Relaxed surfaces of MgHf3S6 (I41/amd)

Miller indices refer to the conventional cell with roughly a = 7.4 Å, c = 31.3 Å. A slab's termination, or an adsorbate's site, needn't be the most stable one. Unless it was free, the lattice is the bulk crystal's, which may come from another functional.

A (001) slab (12 Hf, 4 Mg and 24 S atoms), relaxed in r2SCAN+rVV10:
40
Lattice="7.4244 0 0 0 7.4244 0 0 0 28.0867" pbc="T T F"
S 1.6 1.856 7.29
S 5.825 1.856 7.29
S 1.716 5.568 7.642
S 5.708 5.568 7.642
Hf 0 3.749 7.911
Hf 0 7.388 7.911
Mg 3.712 1.856 8.439
S 3.712 0.012 10.083
S 3.712 3.7 10.083
S 0 3.854 10.31
Hf 2.039 5.568 10.296
Hf 5.385 5.568 10.296
S 0 7.282 10.31
Mg 0 1.856 11.693
Hf 3.712 3.889 12.627
Hf 3.712 7.248 12.627
S 1.861 5.568 12.82
S 5.563 5.568 12.82
S 2.045 1.856 12.852
S 5.379 1.856 12.852
S 3.712 0.189 15.235
S 3.712 3.523 15.235
S 0 0.005 15.267
S 0 3.707 15.267
Hf 1.679 1.856 15.46
Hf 5.745 1.856 15.46
Mg 3.712 5.568 16.394
Hf 0 0.183 17.791
Hf 0 3.529 17.791
S 1.714 5.568 17.776
S 5.71 5.568 17.776
S 1.868 1.856 18.003
S 5.556 1.856 18.003
Mg 3.712 1.856 19.647
Hf 1.82 5.568 20.175
Hf 5.605 5.568 20.175
S 0 3.852 20.444
S 0 7.284 20.444
S 3.712 3.969 20.797
S 3.712 7.168 20.797
